Relaxed point defects in ZrNb5C6 (C2/m)

Each is one defect in a periodic cell, named by the atoms that it adds and removes. Nearby atoms may have rearranged, and its site needn't be the most stable one. Unless it was free, the lattice is the bulk crystal's, which may come from another functional.

One interstitial Co atom (C36CoNb30Zr6), relaxed in r2SCAN with the lattice free:
73
Lattice="6.4826 4.8218 5.2508 6.4813 -4.8238 5.2543 3.7277 0.0043 -10.486" pbc="T T T"
Nb 5.725 -0.274 -7.963
C 6.522 -1.656 -6.574
C 3.772 -0.019 -6.573
C 6.494 1.64 -6.612
Zr 7.441 -0.006 -5.233
Nb 10.227 1.601 -5.201
Nb 7.497 3.201 -5.228
Nb 4.652 1.603 -4.878
C 11.166 -3.176 -3.882
C 8.322 -1.621 -3.925
C 5.548 -0.025 -3.885
C 11.125 0.01 -3.946
C 8.355 1.62 -3.912
C 11.153 3.16 -3.938
Nb 8.947 -3.217 -2.715
Nb 12.232 -1.376 -2.729
Nb 6.418 -1.584 -2.634
Nb 3.707 -0.018 -2.568
Nb 9.281 0.035 -2.599
Nb 6.537 1.598 -2.558
Nb 12.039 1.595 -2.601
Nb 9.286 3.179 -2.601
Co 11.107 -3.224 -1.916
C 7.37 -3.206 -1.319
C 10.156 -1.65 -1.333
C 4.628 -1.645 -1.328
C 1.88 -0.011 -1.301
C 7.458 -0.02 -1.303
C 13.031 0.003 -1.309
C 4.642 1.621 -1.308
C 10.195 1.609 -1.323
C 7.427 3.192 -1.317
Nb 5.612 -3.222 -0.003
Nb 8.34 -1.56 0.03
Zr 5.569 0.003 0.017
Zr 11.123 -0.012 0.008
Nb 8.358 1.616 -0.007
Nb 13.846 1.607 -0.042
Nb 5.547 3.2 0.014
Nb 11.097 3.166 -0.018
Zr 8.351 4.801 0.017
C 6.511 -1.631 1.338
C 3.717 -0.021 1.305
C 9.246 -0.007 1.325
C 14.786 -0.02 1.321
C 12.045 1.61 1.35
C 9.262 -3.208 1.384
C 12.071 -1.627 1.389
C 6.518 1.627 1.353
C 9.284 3.184 1.352
Nb 7.442 -3.221 2.618
Nb 4.689 -1.645 2.612
Nb 12.934 -0.08 2.632
Nb 7.418 -0.027 2.637
Nb 4.656 1.589 2.643
Nb 10.191 1.577 2.605
Nb 7.409 3.226 2.645
Nb 10.167 -1.606 2.702
C 5.56 -3.198 3.932
C 8.324 -1.628 3.94
C 5.579 0.002 3.921
C 11.158 0.002 3.942
C 8.328 1.626 3.9
C 5.55 3.188 3.911
Zr 6.48 -4.821 5.247
Nb 9.247 -3.227 5.221
Nb 6.494 -1.621 5.198
Zr 9.291 0.029 5.223
Nb 9.304 3.185 5.229
C 10.247 -1.61 6.567
C 12.963 -0.004 6.572
C 10.224 1.624 6.57
Nb 11.161 0.062 7.873
